Relaxed structures: AuGa2 on CdSe(000-1)

The contact is strained to fit the semiconductor's face, in one or more orientations, and the learned potential PET-MAD chose the terminations. DFT then relaxed each cell, with the semiconductor's middle held.

A periodic cell with two interfaces (Au12Cd21Ga26Se24), relaxed in r2SCAN:
83
Lattice="6.5192 3.7639 0 -6.5192 3.7639 0 -2.091 -1.3972 42.0651" pbc="T T T"
Cd -2.173 1.255 1.332
Cd 2.173 1.255 1.332
Cd 0 5.019 1.332
Se 0 0 2.212
Se -2.173 3.764 2.212
Se 2.173 3.764 2.212
Cd 0 0 4.877
Cd -2.173 3.764 4.877
Cd 2.173 3.764 4.877
Se -2.173 1.255 5.757
Se 2.173 1.255 5.757
Se 0 5.019 5.757
Cd -2.167 1.243 8.42
Cd 2.178 1.244 8.419
Cd 0.007 5.008 8.419
Se 0.007 -0.013 9.298
Se -2.167 3.752 9.293
Se 2.178 3.75 9.298
Cd 0.012 -0.026 11.966
Cd -2.162 3.741 11.958
Cd 2.183 3.738 11.966
Se -2.162 1.233 12.837
Se 2.186 1.229 12.851
Se 0.01 4.992 12.851
Ga -2.162 1.258 15.377
Ga 2.19 1.269 15.389
Ga 0.005 5.034 15.389
Au 0.012 0.016 16.146
Au 2.18 3.78 16.146
Au -2.163 3.773 16.165
Ga -4.337 2.529 16.843
Ga 0.016 2.529 16.843
Ga 4.359 2.538 16.838
Ga -6.451 3.677 18.832
Ga 2.24 3.676 18.832
Ga -2.105 3.672 18.858
Au -4.28 2.427 19.508
Au 0.074 2.427 19.509
Au -2.103 6.182 19.505
Ga -2.103 1.171 20.373
Ga -4.285 4.939 20.401
Ga 0.077 4.939 20.402
Ga -4.276 2.378 22.208
Ga 0.08 2.378 22.208
Ga -2.097 6.14 22.219
Au -2.098 1.099 22.983
Au -4.287 4.889 23.019
Au 0.091 4.889 23.021
Ga -2.098 3.626 23.83
Ga -6.449 3.632 24.004
Ga 2.255 3.632 24.003
Ga -2.095 1.05 25.603
Ga -4.301 4.871 25.625
Ga 0.111 4.871 25.625
Au -2.093 3.607 26.461
Au -6.449 3.627 26.681
Au 2.261 3.628 26.681
Ga -4.201 2.42 27.244
Ga 0.014 2.419 27.245
Ga -2.094 6.034 27.27
Ga -6.438 3.648 29.22
Ga 2.252 3.649 29.219
Se -4.576 2.206 30.144
Se 0.391 2.207 30.143
Se 4.426 2.766 30.146
Cd -4.271 2.369 32.789
Cd 0.089 2.369 32.789
Cd -2.091 6.149 32.786
Se -2.091 3.632 33.627
Se -6.437 3.63 33.674
Se 2.254 3.63 33.674
Cd -6.437 3.621 36.309
Cd -2.091 3.621 36.309
Cd 2.255 3.621 36.309
Se -4.264 2.367 37.188
Se 0.082 2.367 37.188
Se -2.091 6.13 37.188
Cd -4.264 2.367 39.853
Cd 0.082 2.367 39.853
Cd -2.091 6.13 39.853
Se -6.437 3.621 40.733
Se -2.091 3.621 40.733
Se 2.255 3.621 40.733
